Relaxed crystal structures

HfOsP (Pnma), relaxed in r2SCAN:
{"group": "Pnma", "cell": {"a": 6.372, "b": 3.893, "c": 7.284}, "sites": [["P", "4c", 0.2757, 0.25, 0.1245], ["Hf", "4c", 0.0216, 0.25, 0.8221], ["Os", "4c", 0.1556, 0.25, 0.4394]]}

HfIrB (Pnma), relaxed in r2SCAN:
{"group": "Pnma", "cell": {"a": 6.075, "b": 3.68, "c": 7.205}, "sites": [["B", "4c", 0.2899, 0.25, 0.1257], ["Hf", "4c", 0.0275, 0.25, 0.8184], ["Ir", "4c", 0.1595, 0.25, 0.438]]}

HfIr2 (Pnma), relaxed in r2SCAN:
{"group": "Pnma", "cell": {"a": 5.583, "b": 4.019, "c": 8.569}, "sites": [["Hf", "4c", 0.1454, 0.25, 0.1029], ["Ir", "4c", 0.1095, 0.25, 0.7513], ["Ir", "4c", 0.1334, 0.25, 0.4236]]}

HfOsBe (Pnma), relaxed in r2SCAN:
{"group": "Pnma", "cell": {"a": 6.579, "b": 3.303, "c": 7.851}, "sites": [["Be", "4c", 0.2758, 0.25, 0.1294], ["Hf", "4c", 0.0366, 0.25, 0.825], ["Os", "4c", 0.1491, 0.25, 0.4318]]}

HfOsIr (Pnma), relaxed in r2SCAN:
{"group": "Pnma", "cell": {"a": 5.531, "b": 4.078, "c": 8.544}, "sites": [["Hf", "4c", 0.1367, 0.25, 0.1054], ["Os", "4c", 0.1142, 0.25, 0.7412], ["Ir", "4c", 0.1309, 0.25, 0.4264]]}

HfNiIr (Pnma), relaxed in r2SCAN:
{"group": "Pnma", "cell": {"a": 5.371, "b": 4.011, "c": 8.408}, "sites": [["Hf", "4c", 0.1521, 0.25, 0.1069], ["Ni", "4c", 0.0982, 0.25, 0.7523], ["Ir", "4c", 0.1526, 0.25, 0.4257]]}
